Relaxed surfaces of Pt4Cu7 (P-1)

Miller indices refer to the conventional cell with roughly a = 4.6 Å, b = 4.7 Å, c = 7.1 Å, alpha = 83.7°, beta = 89.8°, gamma = 80.6°. A slab's termination, or an adsorbate's site, needn't be the most stable one. Unless it was free, the lattice is the bulk crystal's, which may come from another functional.

A (1-12) slab (28 Cu and 16 Pt atoms), relaxed in r2SCAN:
44
Lattice="6.9689 0 0 0.5995 9.534 0 0 0 20.7952" pbc="T T F"
Cu 5.878 1.208 7.149
Pt 3.42 2.095 7.148
Cu 1.424 0.321 7.175
Cu 0.931 2.956 7.181
Pt 5.457 3.779 7.166
Cu 2.95 4.667 7.208
Cu 0.494 5.496 7.199
Cu 4.973 6.383 7.182
Pt 2.502 7.217 7.188
Cu 6.966 8.095 7.191
Pt 4.527 8.96 7.178
Pt 6.809 0.099 9.256
Cu 4.354 0.936 9.313
Pt 1.889 1.806 9.302
Cu 6.362 2.663 9.343
Cu 3.908 3.517 9.331
Cu 1.455 4.378 9.312
Pt 5.921 5.237 9.324
Cu 3.444 6.084 9.331
Cu 5.43 7.853 9.317
Cu 2.96 8.719 9.305
Pt 0.98 6.947 9.363
Pt 3.879 7.619 11.433
Cu 2.805 0.653 11.483
Cu 0.352 1.514 11.464
Cu 4.866 2.368 11.452
Pt 2.371 3.226 11.493
Cu 6.874 4.096 11.483
Pt 4.42 4.933 11.539
Cu 1.9 5.846 11.49
Cu 6.398 6.713 11.479
Cu 1.415 8.481 11.465
Pt 5.907 9.329 11.471
Cu 1.309 0.364 13.587
Pt 5.772 1.252 13.629
Cu 3.329 2.076 13.614
Pt 0.84 2.937 13.648
Cu 5.351 3.824 13.646
Cu 2.835 4.711 13.62
Pt 7.301 5.605 13.618
Cu 4.862 6.471 13.604
Pt 2.357 7.349 13.607
Cu 6.855 8.182 13.614
Cu 4.366 9.07 13.596

A (1-12) slab with F added as an adsorbate (28 Cu, 1 F and 16 Pt atoms), relaxed in r2SCAN with the first 22 atoms held:
45
Lattice="6.9689 0 0 0.5995 9.534 0 0 0 20.7952" pbc="T T F"
Cu 1.424 0.321 5.925
Cu 5.878 1.208 5.899
Pt 3.42 2.095 5.898
Cu 0.931 2.956 5.931
Pt 5.457 3.779 5.916
Cu 0.494 5.496 5.949
Cu 4.973 6.383 5.932
Pt 2.502 7.217 5.938
Cu 6.966 8.095 5.941
Pt 4.527 8.96 5.928
Cu 2.95 4.667 5.958
Pt 6.809 0.099 8.006
Cu 4.354 0.936 8.063
Pt 1.889 1.806 8.052
Cu 6.362 2.663 8.093
Cu 3.908 3.517 8.081
Cu 1.455 4.378 8.062
Pt 5.921 5.237 8.074
Cu 3.444 6.084 8.081
Pt 0.98 6.947 8.113
Cu 5.43 7.853 8.067
Cu 2.96 8.719 8.055
Cu 2.805 0.659 10.248
Cu 0.349 1.514 10.195
Cu 4.862 2.371 10.182
Pt 2.379 3.233 10.232
Cu 6.876 4.081 10.206
Cu 1.911 5.841 10.218
Cu 6.398 6.724 10.236
Pt 3.892 7.628 10.195
Cu 1.407 8.481 10.212
Pt 5.902 9.326 10.229
Pt 4.431 4.948 10.297
Cu 1.285 0.364 12.318
Pt 5.769 1.288 12.347
Pt 0.355 5.551 12.32
Pt 2.329 7.324 12.318
Cu 3.327 2.101 12.363
Pt 0.85 2.925 12.379
Cu 5.349 3.811 12.393
Cu 2.838 4.686 12.376
Cu 4.819 6.339 12.41
Cu 6.912 8.199 12.411
Cu 4.288 9.148 12.372
F 5.28 7.856 13.637

A (1-12) slab with F added as an adsorbate (28 Cu, 1 F and 16 Pt atoms), relaxed in r2SCAN with the first 22 atoms held:
45
Lattice="6.9689 0 0 0.5995 9.534 0 0 0 20.7952" pbc="T T F"
Cu 1.424 0.321 5.925
Cu 5.878 1.208 5.899
Pt 3.42 2.095 5.898
Cu 0.931 2.956 5.931
Pt 5.457 3.779 5.916
Cu 0.494 5.496 5.949
Cu 4.973 6.383 5.932
Pt 2.502 7.217 5.938
Cu 6.966 8.095 5.941
Pt 4.527 8.96 5.928
Cu 2.95 4.667 5.958
Pt 6.809 0.099 8.006
Cu 4.354 0.936 8.063
Pt 1.889 1.806 8.052
Cu 6.362 2.663 8.093
Cu 3.908 3.517 8.081
Cu 1.455 4.378 8.062
Pt 5.921 5.237 8.074
Cu 3.444 6.084 8.081
Pt 0.98 6.947 8.113
Cu 5.43 7.853 8.067
Cu 2.96 8.719 8.055
Cu 2.796 0.655 10.224
Cu 0.344 1.516 10.202
Cu 4.861 2.384 10.224
Pt 2.368 3.243 10.24
Cu 6.854 4.09 10.227
Cu 1.911 5.842 10.241
Cu 6.389 6.72 10.227
Pt 3.887 7.611 10.185
Cu 1.414 8.49 10.194
Pt 5.896 9.335 10.209
Pt 4.414 4.938 10.297
Cu 1.29 0.366 12.336
Cu 3.296 2.025 12.343
Pt 7.314 5.6 12.323
Pt 2.313 7.39 12.325
Cu 4.347 9.071 12.339
Pt 5.756 1.23 12.376
Pt 0.814 2.915 12.366
Cu 2.791 4.655 12.426
Cu 4.865 6.539 12.399
Cu 6.827 8.185 12.36
Cu 5.365 3.796 12.476
F 4.268 5.027 13.74

A (1-12) slab with F added as an adsorbate (28 Cu, 1 F and 16 Pt atoms), relaxed in r2SCAN with the first 22 atoms held:
45
Lattice="6.9689 0 0 0.5995 9.534 0 0 0 20.7952" pbc="T T F"
Cu 1.424 0.321 5.925
Cu 5.878 1.208 5.899
Pt 3.42 2.095 5.898
Cu 0.931 2.956 5.931
Pt 5.457 3.779 5.916
Cu 0.494 5.496 5.949
Cu 4.973 6.383 5.932
Pt 2.502 7.217 5.938
Cu 6.966 8.095 5.941
Pt 4.527 8.96 5.928
Cu 2.95 4.667 5.958
Pt 6.809 0.099 8.006
Cu 4.354 0.936 8.063
Pt 1.889 1.806 8.052
Cu 6.362 2.663 8.093
Cu 3.908 3.517 8.081
Cu 1.455 4.378 8.062
Pt 5.921 5.237 8.074
Cu 3.444 6.084 8.081
Pt 0.98 6.947 8.113
Cu 5.43 7.853 8.067
Cu 2.96 8.719 8.055
Cu 2.813 0.648 10.247
Cu 0.369 1.504 10.209
Cu 4.864 2.365 10.198
Cu 6.88 4.094 10.21
Cu 1.895 5.832 10.225
Cu 6.4 6.708 10.221
Pt 3.88 7.621 10.19
Cu 1.421 8.494 10.22
Pt 5.897 9.317 10.218
Pt 2.39 3.209 10.252
Pt 4.416 4.936 10.274
Pt 5.801 1.267 12.336
Pt 2.348 7.298 12.332
Cu 6.861 8.175 12.35
Cu 1.255 0.343 12.388
Cu 3.343 2.18 12.437
Pt 0.803 2.991 12.374
Cu 5.328 3.843 12.392
Cu 2.835 4.714 12.367
Pt 7.288 5.611 12.366
Cu 4.861 6.456 12.351
Cu 4.428 9.025 12.381
F 2.815 0.646 13.719

A (120) slab (28 Cu and 16 Pt atoms), relaxed in r2SCAN:
44
Lattice="7.0333 0 0 -0.5056 9.4328 0 0 0 20.7801" pbc="T T F"
Cu 6.517 1.381 7.142
Pt 4.532 3.115 7.148
Cu 5.006 5.673 7.136
Pt 5.515 8.259 7.137
Pt 0.975 9.151 7.15
Cu 4.015 0.553 7.174
Cu 2.027 2.245 7.188
Cu -0.014 3.991 7.174
Pt 2.469 4.874 7.173
Cu 0.481 6.548 7.175
Cu 2.982 7.417 7.159
Cu 5.522 0.188 9.299
Cu 0.975 1.082 9.336
Cu 3.507 1.948 9.316
Pt 6.018 2.759 9.291
Pt 1.482 3.674 9.327
Cu 4.002 4.498 9.334
Cu 6.516 5.371 9.262
Cu 1.963 6.248 9.316
Pt 4.499 7.021 9.28
Cu -0.023 7.934 9.312
Pt 2.47 8.86 9.313
Cu 3.484 5.899 11.446
Cu 6.512 9.316 11.444
Cu 2.47 0.777 11.481
Pt 5.017 1.538 11.467
Cu 0.476 2.464 11.468
Pt 2.987 3.377 11.5
Cu 5.523 4.15 11.464
Cu 0.97 5.027 11.518
Pt 6.004 6.724 11.454
Pt 1.468 7.639 11.489
Cu 3.979 8.45 11.464
Cu 3.977 0.412 13.606
Pt 6.511 1.247 13.63
Pt 1.971 2.139 13.644
Cu 4.504 2.981 13.621
Cu -0.028 3.85 13.605
Cu 2.48 4.725 13.644
Pt 5.017 5.524 13.608
Cu 0.467 6.407 13.606
Pt 2.955 7.283 13.633
Cu 5.46 8.153 13.592
Cu 0.969 9.017 13.639

A (120) slab with F added as an adsorbate (28 Cu, 1 F and 16 Pt atoms), relaxed in r2SCAN with the first 22 atoms held:
45
Lattice="7.0333 0 0 -0.5056 9.4328 0 0 0 20.7801" pbc="T T F"
Cu 4.015 0.553 5.924
Cu 6.517 1.381 5.892
Cu 2.027 2.245 5.938
Pt 4.532 3.115 5.898
Cu -0.014 3.991 5.924
Pt 2.469 4.874 5.923
Cu 5.006 5.673 5.886
Cu 0.481 6.548 5.925
Cu 2.982 7.417 5.909
Pt 5.515 8.259 5.887
Pt 0.975 9.151 5.9
Cu 5.522 0.188 8.049
Pt 6.018 2.759 8.041
Cu 6.516 5.371 8.012
Pt 4.499 7.021 8.03
Cu 0.975 1.082 8.086
Cu 3.507 1.948 8.066
Pt 1.482 3.674 8.077
Cu 4.002 4.498 8.084
Cu 1.963 6.248 8.066
Cu -0.023 7.934 8.062
Pt 2.47 8.86 8.063
Cu 2.466 0.778 10.213
Pt 5.004 1.545 10.208
Cu 0.47 2.482 10.228
Cu 5.538 4.144 10.215
Cu 3.461 5.905 10.182
Pt 6.006 6.73 10.202
Pt 1.449 7.632 10.232
Cu 3.975 8.456 10.199
Cu 6.508 9.324 10.176
Pt 2.978 3.399 10.263
Cu 0.959 5.035 10.286
Pt 4.967 5.509 12.312
Pt 2.972 7.327 12.349
Cu 5.458 8.149 12.337
Cu 3.985 0.409 12.359
Pt 6.495 1.229 12.362
Pt 1.977 2.071 12.37
Cu 4.495 2.958 12.368
Cu -0.082 3.789 12.426
Cu 0.414 6.477 12.398
Cu 0.947 8.998 12.381
Cu 2.521 4.674 12.469
F 0.97 5.033 13.738

A (120) slab with F added as an adsorbate (28 Cu, 1 F and 16 Pt atoms), relaxed in r2SCAN with the first 22 atoms held:
45
Lattice="7.0333 0 0 -0.5056 9.4328 0 0 0 20.7801" pbc="T T F"
Cu 4.015 0.553 5.924
Cu 6.517 1.381 5.892
Cu 2.027 2.245 5.938
Pt 4.532 3.115 5.898
Cu -0.014 3.991 5.924
Pt 2.469 4.874 5.923
Cu 5.006 5.673 5.886
Cu 0.481 6.548 5.925
Cu 2.982 7.417 5.909
Pt 5.515 8.259 5.887
Pt 0.975 9.151 5.9
Cu 5.522 0.188 8.049
Pt 6.018 2.759 8.041
Cu 6.516 5.371 8.012
Pt 4.499 7.021 8.03
Cu 0.975 1.082 8.086
Cu 3.507 1.948 8.066
Pt 1.482 3.674 8.077
Cu 4.002 4.498 8.084
Cu 1.963 6.248 8.066
Cu -0.023 7.934 8.062
Pt 2.47 8.86 8.063
Cu 2.464 0.772 10.215
Pt 4.998 1.555 10.228
Cu 0.464 2.463 10.205
Cu 5.506 4.155 10.211
Cu 3.469 5.892 10.199
Pt 5.98 6.719 10.222
Pt 1.446 7.638 10.223
Cu 3.971 8.455 10.202
Cu 6.496 9.322 10.176
Pt 2.986 3.377 10.262
Cu 0.966 5.029 10.27
Cu -0.022 3.84 12.317
Cu 5.452 8.172 12.337
Cu 3.96 0.405 12.357
Pt 6.495 1.225 12.376
Pt 1.935 2.09 12.357
Cu 4.495 2.911 12.416
Cu 2.377 4.732 12.402
Pt 5.071 5.583 12.36
Cu 0.472 6.433 12.354
Pt 2.941 7.308 12.354
Cu 0.946 8.995 12.391
F 3.996 4.348 13.811

A (120) slab with F added as an adsorbate (28 Cu, 1 F and 16 Pt atoms), relaxed in r2SCAN with the first 22 atoms held:
45
Lattice="7.0333 0 0 -0.5056 9.4328 0 0 0 20.7801" pbc="T T F"
Cu 4.015 0.553 5.924
Cu 6.517 1.381 5.892
Cu 2.027 2.245 5.938
Pt 4.532 3.115 5.898
Cu -0.014 3.991 5.924
Pt 2.469 4.874 5.923
Cu 5.006 5.673 5.886
Cu 0.481 6.548 5.925
Cu 2.982 7.417 5.909
Pt 5.515 8.259 5.887
Pt 0.975 9.151 5.9
Cu 5.522 0.188 8.049
Pt 6.018 2.759 8.041
Cu 6.516 5.371 8.012
Pt 4.499 7.021 8.03
Cu 0.975 1.082 8.086
Cu 3.507 1.948 8.066
Pt 1.482 3.674 8.077
Cu 4.002 4.498 8.084
Cu 1.963 6.248 8.066
Cu -0.023 7.934 8.062
Pt 2.47 8.86 8.063
Cu 2.461 0.765 10.249
Pt 5.009 1.532 10.201
Cu 0.481 2.461 10.204
Pt 2.992 3.374 10.234
Cu 5.53 4.144 10.189
Cu 3.474 5.899 10.171
Pt 6.012 6.725 10.216
Pt 1.448 7.638 10.249
Cu 3.986 8.448 10.218
Cu 6.508 9.312 10.21
Cu 0.971 5.028 10.277
Cu 3.981 0.429 12.346
Cu -0.023 3.846 12.347
Pt 4.99 5.474 12.313
Pt 2.978 7.269 12.341
Pt 6.509 1.301 12.351
Pt 1.983 2.173 12.39
Cu 4.498 2.969 12.364
Cu 2.481 4.718 12.391
Cu 0.496 6.3 12.402
Cu 5.383 8.179 12.39
Cu 1.034 9.083 12.442
F -0.06 7.834 13.641

A (013) slab (28 Cu and 16 Pt atoms), relaxed in r2SCAN:
44
Lattice="4.5195 0 0 -2.2231 14.6686 0 0 0 20.7658" pbc="T T F"
Cu 3.751 1.312 7.149
Cu 3.775 4.004 7.144
Pt 1.516 5.35 7.133
Pt 1.472 10.664 7.148
Cu -0.769 12.002 7.148
Pt 1.534 2.641 7.153
Cu -0.713 6.654 7.167
Cu 1.498 8.003 7.159
Cu -0.734 9.337 7.172
Pt 1.472 13.324 7.156
Cu -0.739 14.66 7.153
Cu 2.215 1.322 9.326
Pt -0.081 2.674 9.314
Cu 2.245 4.013 9.314
Cu 0.006 5.315 9.304
Pt 2.313 6.653 9.281
Cu 0.025 7.997 9.283
Pt 2.29 9.332 9.284
Cu 0.032 10.689 9.301
Cu 2.298 11.99 9.303
Cu 0.007 13.298 9.3
Pt 2.26 14.648 9.301
Cu 0.808 12 11.44
Cu 3.016 0.024 11.466
Cu 0.726 1.332 11.463
Cu 2.991 2.633 11.465
Pt 0.734 3.99 11.482
Cu 2.999 5.325 11.483
Pt 0.71 6.669 11.484
Cu 3.018 8.007 11.461
Cu 0.778 9.308 11.452
Pt -1.415 10.647 11.452
Pt -1.459 13.343 11.465
Cu 3.793 1.32 13.618
Pt 1.552 2.657 13.618
Cu 3.758 3.985 13.594
Cu 1.526 5.319 13.607
Cu -0.782 6.668 13.598
Pt 1.508 7.972 13.633
Cu -0.752 9.318 13.621
Pt 1.489 10.68 13.613
Cu -0.728 12.009 13.617
Cu 1.54 13.331 13.613
Pt -0.671 14.667 13.61

A (013) slab with F added as an adsorbate (56 Cu, 1 F and 32 Pt atoms), relaxed in r2SCAN with the first 44 atoms held:
89
Lattice="9.039 0 0 -2.2231 14.6686 0 0 0 20.7658" pbc="T T F"
Cu 3.751 1.312 5.899
Cu 8.271 1.312 5.899
Pt 1.534 2.641 5.903
Pt 6.054 2.641 5.903
Cu 3.775 4.004 5.894
Cu 8.295 4.004 5.894
Pt 1.516 5.35 5.883
Pt 6.035 5.35 5.883
Cu -0.713 6.654 5.917
Cu 3.806 6.654 5.917
Cu 1.498 8.003 5.909
Cu 6.017 8.003 5.909
Cu -0.734 9.337 5.922
Cu 3.785 9.337 5.922
Pt 1.472 10.664 5.898
Pt 5.991 10.664 5.898
Cu -0.769 12.002 5.898
Cu 3.75 12.002 5.898
Pt 1.472 13.324 5.906
Pt 5.991 13.324 5.906
Cu -0.739 14.66 5.903
Cu 3.78 14.66 5.903
Pt 2.313 6.653 8.031
Pt 6.833 6.653 8.031
Cu 0.025 7.997 8.033
Cu 4.544 7.997 8.033
Pt 2.29 9.332 8.034
Pt 6.809 9.332 8.034
Cu 0.007 13.298 8.05
Cu 4.527 13.298 8.05
Cu 2.215 1.322 8.076
Cu 6.735 1.322 8.076
Pt -0.081 2.674 8.064
Pt 4.438 2.674 8.064
Cu 2.245 4.013 8.064
Cu 6.765 4.013 8.064
Cu 0.006 5.315 8.054
Cu 4.526 5.315 8.054
Cu 0.032 10.689 8.051
Cu 4.552 10.689 8.051
Cu 2.298 11.99 8.053
Cu 6.817 11.99 8.053
Pt 2.26 14.648 8.051
Pt 6.779 14.648 8.051
Cu 3.008 0.016 10.211
Cu 7.528 0.016 10.212
Cu 0.721 1.317 10.198
Cu 5.242 1.326 10.207
Cu 2.99 2.637 10.223
Cu 7.508 2.631 10.202
Pt 0.731 3.994 10.231
Pt 5.237 3.989 10.245
Cu 2.995 5.317 10.245
Cu 7.514 5.321 10.217
Pt 0.718 6.66 10.239
Pt 5.215 6.67 10.242
Cu 3.016 7.999 10.221
Cu 7.543 8.001 10.2
Cu 0.772 9.313 10.186
Cu 5.295 9.31 10.197
Pt -1.42 10.642 10.198
Pt 3.1 10.646 10.195
Cu 0.802 12 10.181
Cu 5.321 11.996 10.185
Pt -1.467 13.332 10.211
Pt 3.054 13.339 10.214
Pt 1.51 2.594 12.335
Cu 8.268 3.968 12.331
Cu 6.096 5.313 12.335
Cu -0.781 6.667 12.34
Cu 3.788 1.287 12.353
Cu 8.307 1.279 12.368
Pt 6.092 2.621 12.351
Cu 3.8 3.877 12.408
Cu 1.448 5.287 12.4
Cu 3.782 6.736 12.401
Pt 1.473 8.02 12.358
Pt 6.059 7.991 12.363
Cu -0.753 9.346 12.38
Cu 3.772 9.331 12.36
Pt 1.492 10.702 12.357
Pt 6.007 10.689 12.363
Cu -0.734 11.999 12.369
Cu 3.789 12 12.368
Cu 1.541 13.323 12.367
Cu 6.055 13.32 12.364
Pt -0.67 14.624 12.365
Pt 3.846 14.639 12.365
F 3.059 5.324 13.682

A (013) slab with F added as an adsorbate (56 Cu, 1 F and 32 Pt atoms), relaxed in r2SCAN with the first 44 atoms held:
89
Lattice="9.039 0 0 -2.2231 14.6686 0 0 0 20.7658" pbc="T T F"
Cu 3.751 1.312 5.899
Cu 8.271 1.312 5.899
Pt 1.534 2.641 5.903
Pt 6.054 2.641 5.903
Cu 3.775 4.004 5.894
Cu 8.295 4.004 5.894
Pt 1.516 5.35 5.883
Pt 6.035 5.35 5.883
Cu -0.713 6.654 5.917
Cu 3.806 6.654 5.917
Cu 1.498 8.003 5.909
Cu 6.017 8.003 5.909
Cu -0.734 9.337 5.922
Cu 3.785 9.337 5.922
Pt 1.472 10.664 5.898
Pt 5.991 10.664 5.898
Cu -0.769 12.002 5.898
Cu 3.75 12.002 5.898
Pt 1.472 13.324 5.906
Pt 5.991 13.324 5.906
Cu -0.739 14.66 5.903
Cu 3.78 14.66 5.903
Pt 2.313 6.653 8.031
Pt 6.833 6.653 8.031
Cu 0.025 7.997 8.033
Cu 4.544 7.997 8.033
Pt 2.29 9.332 8.034
Pt 6.809 9.332 8.034
Cu 0.007 13.298 8.05
Cu 4.527 13.298 8.05
Cu 2.215 1.322 8.076
Cu 6.735 1.322 8.076
Pt -0.081 2.674 8.064
Pt 4.438 2.674 8.064
Cu 2.245 4.013 8.064
Cu 6.765 4.013 8.064
Cu 0.006 5.315 8.054
Cu 4.526 5.315 8.054
Cu 0.032 10.689 8.051
Cu 4.552 10.689 8.051
Cu 2.298 11.99 8.053
Cu 6.817 11.99 8.053
Pt 2.26 14.648 8.051
Pt 6.779 14.648 8.051
Cu 3.006 0.018 10.214
Cu 7.526 0.017 10.21
Cu 0.721 1.326 10.201
Cu 5.241 1.322 10.202
Cu 2.992 2.635 10.197
Cu 7.516 2.638 10.23
Pt 0.729 4 10.246
Pt 5.259 3.989 10.217
Pt 5.233 6.672 10.223
Cu 3.02 8.003 10.196
Cu 7.539 8.003 10.225
Cu 0.768 9.314 10.19
Cu 5.29 9.318 10.187
Pt -1.424 10.649 10.196
Pt 3.095 10.646 10.199
Cu 0.799 12.001 10.182
Cu 5.317 11.999 10.183
Pt -1.469 13.337 10.211
Pt 3.051 13.338 10.213
Cu 2.991 5.326 10.253
Cu 7.519 5.324 10.257
Pt 0.698 6.665 10.256
Cu 8.302 1.289 12.349
Pt 1.579 2.603 12.327
Pt 6.02 2.621 12.348
Cu 3.762 3.966 12.333
Cu 5.985 5.313 12.339
Cu 3.741 6.68 12.343
Pt 1.539 8.021 12.344
Cu 3.785 1.277 12.371
Cu 8.231 3.866 12.39
Cu 1.617 5.31 12.398
Cu -0.822 6.766 12.4
Pt 5.983 7.996 12.365
Cu -0.757 9.34 12.363
Cu 3.765 9.351 12.38
Pt 1.48 10.706 12.361
Pt 6.002 10.689 12.358
Cu -0.74 12.003 12.368
Cu 3.784 12.006 12.37
Cu 1.533 13.327 12.366
Cu 6.05 13.321 12.362
Pt -0.684 14.63 12.365
Pt 3.842 14.642 12.364
F -0.075 5.302 13.616

A (1-12) slab with C added as an adsorbate (1 C, 28 Cu and 16 Pt atoms), relaxed in r2SCAN with the first 22 atoms held:
45
Lattice="6.9689 0 0 0.5995 9.534 0 0 0 20.7952" pbc="T T F"
Cu 1.424 0.321 5.925
Cu 5.878 1.208 5.899
Pt 3.42 2.095 5.898
Cu 0.931 2.956 5.931
Pt 5.457 3.779 5.916
Cu 0.494 5.496 5.949
Cu 4.973 6.383 5.932
Pt 2.502 7.217 5.938
Cu 6.966 8.095 5.941
Pt 4.527 8.96 5.928
Cu 2.95 4.667 5.958
Pt 6.809 0.099 8.006
Cu 4.354 0.936 8.063
Pt 1.889 1.806 8.052
Cu 6.362 2.663 8.093
Cu 3.908 3.517 8.081
Cu 1.455 4.378 8.062
Pt 5.921 5.237 8.074
Cu 3.444 6.084 8.081
Pt 0.98 6.947 8.113
Cu 5.43 7.853 8.067
Cu 2.96 8.719 8.055
Cu 2.816 0.66 10.217
Cu 0.35 1.522 10.202
Cu 4.859 2.37 10.191
Pt 2.365 3.238 10.242
Cu 6.869 4.116 10.225
Cu 6.392 6.704 10.237
Pt 3.873 7.624 10.193
Cu 1.424 8.491 10.212
Pt 5.932 9.32 10.229
Pt 4.413 4.942 10.288
Cu 1.884 5.869 10.265
Cu 1.335 0.479 12.312
Cu 4.388 9.157 12.339
Pt 5.771 1.294 12.376
Cu 3.32 2.127 12.369
Pt 0.811 2.992 12.379
Cu 5.262 3.805 12.414
Cu 2.82 4.73 12.351
Cu 4.794 6.479 12.354
Pt 7.157 5.56 12.512
Pt 2.45 7.5 12.45
Cu 6.789 8.264 12.476
C 0.948 6.996 13.411

A (1-12) slab with C added as an adsorbate (1 C, 28 Cu and 16 Pt atoms), relaxed in r2SCAN with the first 22 atoms held:
45
Lattice="6.9689 0 0 0.5995 9.534 0 0 0 20.7952" pbc="T T F"
Cu 1.424 0.321 5.925
Cu 5.878 1.208 5.899
Pt 3.42 2.095 5.898
Cu 0.931 2.956 5.931
Pt 5.457 3.779 5.916
Cu 0.494 5.496 5.949
Cu 4.973 6.383 5.932
Pt 2.502 7.217 5.938
Cu 6.966 8.095 5.941
Pt 4.527 8.96 5.928
Cu 2.95 4.667 5.958
Pt 6.809 0.099 8.006
Cu 4.354 0.936 8.063
Pt 1.889 1.806 8.052
Cu 6.362 2.663 8.093
Cu 3.908 3.517 8.081
Cu 1.455 4.378 8.062
Pt 5.921 5.237 8.074
Cu 3.444 6.084 8.081
Pt 0.98 6.947 8.113
Cu 5.43 7.853 8.067
Cu 2.96 8.719 8.055
Cu 0.342 1.524 10.205
Cu 4.871 2.369 10.215
Cu 1.891 5.84 10.232
Cu 6.392 6.717 10.217
Pt 3.865 7.617 10.181
Cu 1.411 8.504 10.225
Pt 5.899 9.335 10.227
Cu 2.791 0.661 10.258
Pt 2.35 3.229 10.251
Cu 6.867 4.089 10.25
Pt 4.417 4.935 10.273
Cu 3.353 2.125 12.348
Cu 4.867 6.462 12.345
Cu 6.833 8.146 12.348
Cu 4.343 9.031 12.349
Cu 5.347 3.865 12.385
Cu 2.889 4.769 12.367
Pt 7.311 5.632 12.366
Pt 2.358 7.358 12.361
Cu 1.345 0.337 12.497
Pt 5.684 1.195 12.454
Pt 0.938 3.052 12.523
C 0.233 1.611 13.463

A (1-12) slab with CH3 added as an adsorbate (1 C, 28 Cu, 3 H and 16 Pt atoms), relaxed in r2SCAN with the first 22 atoms held:
48
Lattice="6.9689 0 0 0.5995 9.534 0 0 0 20.7952" pbc="T T F"
Cu 1.424 0.321 5.925
Cu 5.878 1.208 5.899
Pt 3.42 2.095 5.898
Cu 0.931 2.956 5.931
Pt 5.457 3.779 5.916
Cu 0.494 5.496 5.949
Cu 4.973 6.383 5.932
Pt 2.502 7.217 5.938
Cu 6.966 8.095 5.941
Pt 4.527 8.96 5.928
Cu 2.95 4.667 5.958
Pt 6.809 0.099 8.006
Cu 4.354 0.936 8.063
Pt 1.889 1.806 8.052
Cu 6.362 2.663 8.093
Cu 3.908 3.517 8.081
Cu 1.455 4.378 8.062
Pt 5.921 5.237 8.074
Cu 3.444 6.084 8.081
Pt 0.98 6.947 8.113
Cu 5.43 7.853 8.067
Cu 2.96 8.719 8.055
Cu 2.808 0.658 10.225
Cu 0.358 1.526 10.219
Cu 4.861 2.365 10.194
Cu 6.875 4.069 10.249
Cu 1.905 5.846 10.235
Cu 6.403 6.707 10.218
Pt 3.887 7.617 10.174
Cu 1.425 8.483 10.211
Pt 5.916 9.33 10.213
Pt 2.342 3.231 10.257
Pt 4.423 4.924 10.282
Cu 1.344 0.358 12.334
Cu 3.373 2.067 12.337
Pt 7.315 5.612 12.346
Cu 4.881 6.471 12.344
Cu 6.88 8.177 12.348
Cu 4.392 9.067 12.337
Pt 5.817 1.244 12.356
Cu 5.384 3.817 12.366
Cu 2.863 4.719 12.356
Pt 2.384 7.352 12.354
Pt 0.911 2.927 12.573
C 0.832 2.935 14.644
H 6.969 2.334 15.006
H 1.772 2.524 15.013
H 0.717 3.966 14.98

A (120) slab with C added as an adsorbate (1 C, 28 Cu and 16 Pt atoms), relaxed in r2SCAN with the first 22 atoms held:
45
Lattice="7.0333 0 0 -0.5056 9.4328 0 0 0 20.7801" pbc="T T F"
Cu 4.015 0.553 5.924
Cu 6.517 1.381 5.892
Cu 2.027 2.245 5.938
Pt 4.532 3.115 5.898
Cu -0.014 3.991 5.924
Pt 2.469 4.874 5.923
Cu 5.006 5.673 5.886
Cu 0.481 6.548 5.925
Cu 2.982 7.417 5.909
Pt 5.515 8.259 5.887
Pt 0.975 9.151 5.9
Cu 5.522 0.188 8.049
Pt 6.018 2.759 8.041
Cu 6.516 5.371 8.012
Pt 4.499 7.021 8.03
Cu 0.975 1.082 8.086
Cu 3.507 1.948 8.066
Pt 1.482 3.674 8.077
Cu 4.002 4.498 8.084
Cu 1.963 6.248 8.066
Cu -0.023 7.934 8.062
Pt 2.47 8.86 8.063
Cu 2.473 0.766 10.23
Pt 5.006 1.535 10.204
Cu 0.475 2.464 10.207
Cu 5.513 4.141 10.213
Cu 3.476 5.897 10.179
Pt 5.984 6.709 10.214
Pt 1.469 7.631 10.24
Cu 3.97 8.437 10.234
Cu 6.514 9.321 10.186
Pt 2.982 3.39 10.268
Cu 0.965 5.026 10.277
Cu 0.469 6.432 12.342
Cu 5.479 8.207 12.312
Cu 3.974 0.454 12.365
Pt 6.504 1.268 12.371
Pt 1.96 2.122 12.388
Cu 4.519 2.954 12.363
Cu 0 3.834 12.379
Pt 5.107 5.514 12.425
Cu 0.927 9.038 12.392
Cu 2.46 4.654 12.502
Pt 2.909 7.379 12.473
C 3.581 5.921 13.432

A (120) slab with C added as an adsorbate (1 C, 28 Cu and 16 Pt atoms), relaxed in r2SCAN with the first 22 atoms held:
45
Lattice="7.0333 0 0 -0.5056 9.4328 0 0 0 20.7801" pbc="T T F"
Cu 4.015 0.553 5.924
Cu 6.517 1.381 5.892
Cu 2.027 2.245 5.938
Pt 4.532 3.115 5.898
Cu -0.014 3.991 5.924
Pt 2.469 4.874 5.923
Cu 5.006 5.673 5.886
Cu 0.481 6.548 5.925
Cu 2.982 7.417 5.909
Pt 5.515 8.259 5.887
Pt 0.975 9.151 5.9
Cu 5.522 0.188 8.049
Pt 6.018 2.759 8.041
Cu 6.516 5.371 8.012
Pt 4.499 7.021 8.03
Cu 0.975 1.082 8.086
Cu 3.507 1.948 8.066
Pt 1.482 3.674 8.077
Cu 4.002 4.498 8.084
Cu 1.963 6.248 8.066
Cu -0.023 7.934 8.062
Pt 2.47 8.86 8.063
Cu 2.465 0.781 10.234
Pt 5.015 1.534 10.235
Cu 0.482 2.455 10.219
Cu 5.531 4.137 10.2
Cu 3.482 5.897 10.183
Pt 6.012 6.714 10.197
Cu 3.974 8.437 10.207
Cu 6.499 9.316 10.199
Pt 2.988 3.37 10.262
Cu 0.984 5.03 10.255
Pt 1.455 7.66 10.259
Cu 3.948 0.326 12.333
Cu -0.017 3.847 12.31
Pt 5.01 5.487 12.338
Cu 5.41 8.062 12.341
Cu 4.535 2.971 12.371
Cu 2.485 4.712 12.403
Cu 0.452 6.363 12.353
Pt 2.937 7.217 12.383
Pt 6.383 1.145 12.491
Pt 2.077 2.17 12.493
Cu 0.967 8.892 12.526
C 0.934 1.065 13.459
